Relaxed structures: Im-3m Na(110) on I4/mcm Mo5Ge3(101)

9 cells of Na(110) on 2 of Mo5Ge3(101), with [1-12] along [010]; the film is strained by +1.3% and −4.0% in the plane and +1.4% along its normal. The learned potential PET-MAD placed the film on the substrate, for up to three pairs of terminations. DFT then relaxed up to 6 Å on each side of the interface, with the rest of the substrate held and the rest of the film rigid, and the same atoms of each slab alone.

The interface (Ge36Mo60Na36), relaxed in r2SCAN+rVV10:
132
Lattice="-6.5489 7.333 0 -8.211 -7.333 0 0 0 38.4" pbc="T T F"
Ge -11.025 -3.456 7.651
Ge -10.194 3.877 7.651
Ge -7.407 -4.438 7.776
Mo -11.67 -0.929 7.77
Mo -4.29 -0.929 7.77
Ge -6.576 2.895 7.776
Mo -14.104 0.315 8.069
Mo -6.724 0.315 8.069
Mo -8.772 -2.182 8.17
Ge -9.448 0.33 8.214
Ge -2.068 0.33 8.214
Mo -7.941 5.151 8.17
Mo -11.652 1.816 8.422
Mo -4.272 1.816 8.422
Mo -6.029 -2.483 8.845
Mo -5.198 4.85 8.845
Mo -9.461 -4.858 9.457
Mo -8.631 2.475 9.457
Mo -10.427 -1.702 10.092
Mo -3.047 -1.702 10.092
Ge -12.547 -0.249 10.074
Ge -5.167 -0.249 10.074
Mo -7.761 -0.334 10.193
Mo -0.381 -0.334 10.193
Ge -4.397 -3.927 10.262
Ge -3.566 3.406 10.262
Mo -6.88 -5.171 10.395
Mo -6.049 2.162 10.395
Ge -8.178 -2.948 10.647
Ge -7.347 4.385 10.647
Mo -10.421 0.855 11.009
Mo -3.041 0.855 11.009
Mo -5.912 -2.262 11.707
Mo -5.081 5.071 11.707
Ge -8.992 -5.812 12.085
Ge -8.161 1.521 12.085
Mo -10.261 -3.589 12.401
Mo -9.43 3.744 12.401
Ge -5.302 -4.735 12.461
Mo -8.577 -1.069 12.461
Mo -1.197 -1.069 12.461
Ge -4.471 2.598 12.461
Mo -13.265 0.316 12.551
Mo -5.885 0.316 12.551
Ge -11.192 -1.191 12.824
Ge -3.812 -1.191 12.824
Mo -7.729 -3.874 13.225
Mo -6.898 3.459 13.225
Mo -10.256 0.994 13.909
Mo -2.876 0.994 13.909
Ge -6.792 -1.689 14.31
Ge -5.961 5.644 14.31
Mo -4.711 -3.188 14.566
Mo -3.876 4.143 14.561
Mo -8.59 -6.617 14.743
Ge -6.151 -5.472 14.686
Mo -9.41 -1.824 14.68
Mo -7.754 0.716 14.743
Ge -5.315 1.861 14.689
Mo -8.58 5.509 14.679
Ge -9.831 -4.394 15.073
Ge -9 2.941 15.069
Mo -12.074 -0.637 15.406
Mo -4.699 -0.637 15.414
Mo -7.558 -3.695 16.126
Mo -6.726 3.636 16.119
Ge -9.8 0.033 16.497
Ge -2.427 0.03 16.498
Mo -11.075 2.249 16.762
Mo -3.688 2.242 16.776
Ge -13.574 1.05 16.896
Ge -6.193 1.052 16.899
Mo -10.187 -2.579 16.995
Mo -7.539 -1.202 16.962
Mo -9.364 4.761 16.992
Mo -6.704 6.13 16.954
Ge -5.419 -2.67 17.134
Ge -4.576 4.651 17.116
Mo -8.517 2.023 17.643
Mo -9.338 -5.327 17.655
Mo -11.905 -0.437 18.251
Mo -4.541 -0.434 18.29
Mo -6.386 -4.676 18.769
Mo -5.543 2.652 18.777
Ge -8.527 -3.22 19.031
Mo -9.323 -0.75 18.969
Mo -1.904 -0.749 18.955
Ge -7.693 4.132 19.008
Mo -11.213 -3.178 19.218
Mo -3.86 -3.179 19.206
Ge -14.285 0.379 19.364
Ge -6.966 0.426 19.35
Ge -3.176 1.546 19.42
Ge -10.577 1.559 19.392
Mo -6.209 -2.105 19.522
Mo -5.341 5.175 19.488
Na -8.521 2.295 21.294
Na -9.156 -5.455 21.361
Na -3.726 -0.894 21.502
Na -11.896 -0.32 21.471
Na -5.539 -4.051 21.887
Na -9.009 -2.154 21.855
Na -4.407 3.106 21.866
Na -7.19 5.402 21.946
Na -6.532 0.022 22.217
Na -9.498 0.292 24.693
Na -9.85 4.253 24.699
Na -12.275 -2.153 24.767
Na -3.792 0.882 24.824
Na -6.772 2.679 24.832
Na -9.315 -4.011 24.882
Na -12.708 1.72 24.936
Na -6.526 -1.699 25.005
Na -0.663 -0.53 24.98
Na -9.057 -5.963 27.821
Na -6.32 -3.519 27.821
Na -9.416 -1.889 27.821
Na -3.583 -1.075 27.821
Na -12.511 -0.26 27.821
Na -6.679 0.555 27.821
Na -9.774 2.184 27.821
Na -3.942 2.999 27.821
Na -7.037 4.629 27.821
Na -9.241 -3.926 30.816
Na -12.336 -2.296 30.816
Na -6.503 -1.482 30.816
Na -9.599 0.148 30.816
Na -3.767 0.963 30.816
Na -12.694 1.777 30.816
Na -6.862 2.592 30.816
Na -9.957 4.222 30.816
Na -7.22 6.666 30.816

The strained slab of Im-3m Na(110) alone (Na36), relaxed in r2SCAN+rVV10:
36
Lattice="-6.5489 7.333 0 -8.211 -7.333 0 0 0 22.4" pbc="T T F"
Na -9.061 -5.935 6.76
Na -6.321 -3.488 6.763
Na -9.438 -1.875 6.767
Na -3.58 -1.055 6.756
Na -12.529 -0.234 6.776
Na -6.693 0.554 6.764
Na -9.784 2.197 6.764
Na -3.958 3.004 6.768
Na -7.047 4.641 6.763
Na -9.256 -3.91 9.694
Na -12.365 -2.283 9.694
Na -6.519 -1.463 9.703
Na -9.626 0.158 9.697
Na -3.783 0.975 9.694
Na -12.716 1.806 9.693
Na -6.88 2.6 9.695
Na -9.97 4.239 9.686
Na -7.242 6.687 9.688
Na -9.067 -5.951 12.649
Na -6.33 -3.507 12.649
Na -9.426 -1.877 12.649
Na -3.593 -1.062 12.649
Na -12.521 -0.248 12.649
Na -6.689 0.567 12.649
Na -9.784 2.197 12.649
Na -3.952 3.011 12.649
Na -7.047 4.641 12.649
Na -9.251 -3.914 15.644
Na -12.346 -2.284 15.644
Na -6.514 -1.47 15.644
Na -9.609 0.16 15.644
Na -3.777 0.975 15.644
Na -12.704 1.79 15.644
Na -6.872 2.604 15.644
Na -9.967 4.234 15.644
Na -7.23 6.678 15.644

The interface (Ge36Mo60Na36), relaxed in r2SCAN+rVV10:
132
Lattice="-6.5489 7.333 0 -8.211 -7.333 0 0 0 38.4" pbc="T T F"
Mo -9.595 -4.926 7.516
Mo -8.764 2.407 7.516
Ge -11.465 -3.3 7.625
Ge -4.085 -3.3 7.625
Ge -7.196 -4.327 7.941
Ge -6.365 3.006 7.941
Mo -11.728 -0.851 8.069
Mo -4.348 -0.851 8.069
Mo -14.14 0.501 8.444
Mo -6.76 0.501 8.444
Mo -8.915 -2.373 8.506
Mo -8.084 4.96 8.506
Ge -9.437 0.17 8.606
Ge -2.057 0.17 8.606
Mo -11.57 1.785 8.724
Mo -4.19 1.785 8.724
Mo -6.076 -2.404 9.212
Mo -5.245 4.929 9.212
Mo -9.449 -4.885 9.915
Mo -8.618 2.448 9.915
Ge -12.517 -0.245 10.425
Ge -5.137 -0.245 10.425
Mo -10.427 -1.749 10.502
Mo -3.047 -1.749 10.502
Ge -4.434 -3.92 10.568
Mo -7.737 -0.316 10.581
Mo -0.357 -0.316 10.581
Ge -3.603 3.413 10.568
Mo -6.873 -5.181 10.762
Mo -6.042 2.152 10.762
Ge -8.148 -2.933 11.003
Ge -7.317 4.401 11.003
Mo -10.414 0.868 11.382
Mo -3.034 0.868 11.382
Mo -5.907 -2.256 12.095
Mo -5.076 5.077 12.095
Ge -8.993 -5.832 12.506
Ge -8.162 1.501 12.506
Mo -10.256 -3.588 12.745
Mo -9.425 3.745 12.745
Ge -5.302 -4.735 12.835
Mo -8.577 -1.069 12.835
Mo -1.197 -1.069 12.835
Ge -4.471 2.598 12.835
Mo -13.265 0.316 12.925
Mo -5.885 0.316 12.925
Ge -11.192 -1.191 13.198
Ge -3.812 -1.191 13.198
Mo -7.729 -3.874 13.598
Mo -6.898 3.459 13.598
Mo -10.256 0.994 14.283
Mo -2.876 0.994 14.283
Ge -6.783 -1.687 14.678
Ge -5.953 5.647 14.677
Mo -4.7 -3.179 15.014
Mo -9.403 -1.815 15.03
Mo -3.87 4.158 15.013
Mo -8.575 5.519 15.031
Mo -8.579 -6.61 15.094
Ge -6.131 -5.468 15.057
Mo -7.745 0.722 15.095
Ge -5.3 1.866 15.055
Ge -9.801 -4.399 15.426
Ge -8.971 2.936 15.428
Mo -12.068 -0.651 15.802
Mo -4.691 -0.653 15.806
Mo -7.516 -3.659 16.513
Mo -6.687 3.677 16.51
Ge -9.794 0.065 16.852
Ge -2.427 0.063 16.855
Ge -7.07 -6.284 17.227
Ge -6.236 1.046 17.218
Mo -11.1 2.297 17.165
Mo -3.722 2.3 17.158
Mo -10.23 -2.592 17.3
Mo -7.533 -1.203 17.304
Mo -9.382 4.743 17.315
Mo -6.71 6.141 17.291
Ge -5.465 -2.656 17.867
Ge -4.669 4.683 17.905
Mo -9.331 -5.329 17.978
Mo -8.496 2.019 17.982
Mo -11.901 -0.335 18.534
Mo -4.53 -0.331 18.564
Mo -6.299 -4.888 19.123
Mo -5.477 2.451 19.108
Ge -8.306 -3.24 19.219
Ge -7.429 4.123 19.245
Mo -9.487 -0.831 19.323
Mo -2.122 -0.835 19.332
Mo -10.941 -3.158 19.503
Mo -10.091 4.162 19.524
Ge -14.405 0.192 19.616
Ge -7.019 0.259 19.607
Ge -10.479 1.566 19.802
Ge -3.11 1.595 19.797
Na -6.322 -2.145 20.943
Na -8.902 -5.237 21.541
Na -12.229 -0.297 21.62
Na -8.028 1.994 21.568
Na -4.024 -0.285 21.907
Na -7.327 5.456 21.944
Na -4.426 3.363 22.072
Na -9.364 -1.741 22.25
Na -11.203 2.947 22.331
Na -7.026 -0.885 24.839
Na -6.828 -4.874 24.941
Na -1.299 0.088 24.938
Na -3.902 -2.391 25.048
Na -12.984 -1.595 25.006
Na -10.186 0.753 25.031
Na -7.446 3.229 24.984
Na -9.984 -3.398 25.131
Na -4.442 1.538 25.134
Na -9.7 -5.325 27.97
Na -6.963 -2.88 27.97
Na -10.059 -1.251 27.97
Na -4.226 -0.436 27.97
Na -13.154 0.379 27.97
Na -7.322 1.194 27.97
Na -10.417 2.823 27.97
Na -4.585 3.638 27.97
Na -7.68 5.268 27.97
Na -6.788 -4.917 30.965
Na -9.883 -3.287 30.965
Na -4.051 -2.473 30.965
Na -12.979 -1.658 30.965
Na -7.146 -0.843 30.965
Na -1.314 -0.028 30.965
Na -10.242 0.787 30.965
Na -4.409 1.601 30.965
Na -7.505 3.231 30.965

The interface (Ge36Mo60Na36), relaxed in r2SCAN+rVV10:
132
Lattice="-6.5489 7.333 0 -8.211 -7.333 0 0 0 38.4" pbc="T T F"
Ge -7.473 -4.414 7.575
Ge -6.642 2.919 7.575
Ge -11.034 -3.232 7.674
Ge -3.654 -3.232 7.674
Mo -7.826 -6.925 7.931
Mo -6.995 0.408 7.931
Mo -8.66 -2.133 8.033
Mo -7.829 5.2 8.033
Ge -9.672 0.29 8.122
Ge -2.292 0.29 8.122
Mo -11.731 1.954 8.233
Mo -4.351 1.954 8.233
Mo -6.082 -2.533 8.782
Mo -5.251 4.8 8.782
Mo -9.487 -4.924 9.257
Mo -8.656 2.409 9.257
Ge -12.469 -0.27 9.509
Ge -5.089 -0.27 9.509
Mo -10.408 -1.761 9.977
Mo -3.028 -1.761 9.977
Mo -7.766 -0.311 10.049
Mo -0.386 -0.311 10.049
Ge -10.936 3.374 10.102
Ge -3.557 3.374 10.102
Mo -6.88 -5.199 10.197
Mo -6.049 2.134 10.197
Ge -8.182 -2.991 10.469
Ge -7.351 4.342 10.469
Mo -10.465 0.819 10.802
Mo -3.085 0.819 10.802
Mo -5.907 -2.245 11.484
Mo -5.076 5.088 11.484
Ge -9.024 -5.817 11.906
Ge -8.193 1.516 11.906
Mo -10.269 -3.592 12.208
Mo -9.438 3.741 12.208
Mo -8.584 -1.083 12.284
Mo -13.279 0.311 12.322
Mo -5.899 0.311 12.322
Ge -11.85 2.588 12.276
Ge -4.47 2.588 12.276
Mo -7.753 6.25 12.284
Ge -11.192 -1.191 12.62
Ge -3.812 -1.191 12.62
Mo -7.729 -3.874 13.021
Mo -6.898 3.459 13.021
Mo -10.256 0.994 13.706
Mo -2.876 0.994 13.706
Ge -6.792 -1.689 14.106
Ge -5.961 5.644 14.106
Mo -4.72 -3.196 14.379
Mo -3.889 4.137 14.379
Ge -6.133 -5.478 14.469
Mo -9.408 -1.811 14.469
Mo -2.028 -1.811 14.469
Ge -5.302 1.855 14.469
Mo -8.56 -6.625 14.559
Mo -7.729 0.708 14.559
Ge -9.82 -4.378 14.828
Ge -8.99 2.954 14.834
Mo -12.072 -0.635 15.217
Mo -4.688 -0.64 15.217
Mo -7.546 -3.708 15.933
Mo -6.714 3.625 15.932
Ge -9.805 0.041 16.299
Ge -2.417 0.039 16.304
Mo -3.709 2.272 16.543
Mo -11.093 2.275 16.552
Mo -10.206 -2.558 16.748
Ge -6.162 1.029 16.743
Mo -7.533 -1.188 16.769
Ge -13.546 1.04 16.757
Mo -9.393 4.776 16.751
Mo -6.696 6.151 16.767
Ge -4.599 4.67 16.942
Ge -5.436 -2.672 16.968
Mo -9.368 -5.279 17.374
Mo -8.532 2.044 17.386
Mo -11.87 -0.485 18.099
Mo -4.463 -0.491 18.093
Mo -5.685 2.611 18.645
Mo -6.526 -4.719 18.679
Ge -7.674 4.318 18.709
Ge -8.537 -2.999 18.822
Mo -9.209 -0.51 18.807
Mo -1.84 -0.517 18.832
Mo -11.183 -3.302 18.95
Mo -3.788 -3.287 18.996
Ge -10.772 1.543 19.291
Ge -3.409 1.532 19.339
Mo -6.113 -2.274 19.409
Mo -5.241 5.062 19.401
Ge -14.059 0.202 19.544
Ge -6.626 0.211 19.48
Mo -9.183 -5.3 19.786
Mo -8.321 2.022 19.807
Na -4.128 -0.976 21.415
Na -11.802 -0.422 21.462
Na -7.459 4.771 21.642
Na -5.439 2.193 21.755
Na -7.008 -4.13 21.929
Na -8.139 -0.714 21.902
Na -10.797 -3.48 21.998
Na -10.325 2.932 22.061
Na -1.15 0.518 22.377
Na -7.634 2.119 24.686
Na -4.929 4.648 24.721
Na -6.107 -1.093 24.791
Na -10.297 -0.305 24.907
Na -8.927 -3.515 24.999
Na -2.266 -1.883 24.994
Na -3.512 1.429 24.968
Na -14.069 0.58 25.092
Na -4.988 -4.341 25.206
Na -6.965 -3.934 27.925
Na -10.972 -3.12 27.925
Na -4.228 -1.49 27.925
Na -8.235 -0.675 27.925
Na -12.243 0.14 27.925
Na -1.491 0.954 27.925
Na -5.498 1.769 27.925
Na -9.506 2.584 27.925
Na -6.769 5.028 27.925
Na -7.698 -6.782 30.921
Na -4.961 -4.338 30.921
Na -8.968 -3.523 30.921
Na -2.224 -1.893 30.921
Na -6.231 -1.079 30.921
Na -10.239 -0.264 30.921
Na -3.494 1.366 30.921
Na -7.502 2.18 30.921
Na -4.765 4.625 30.921
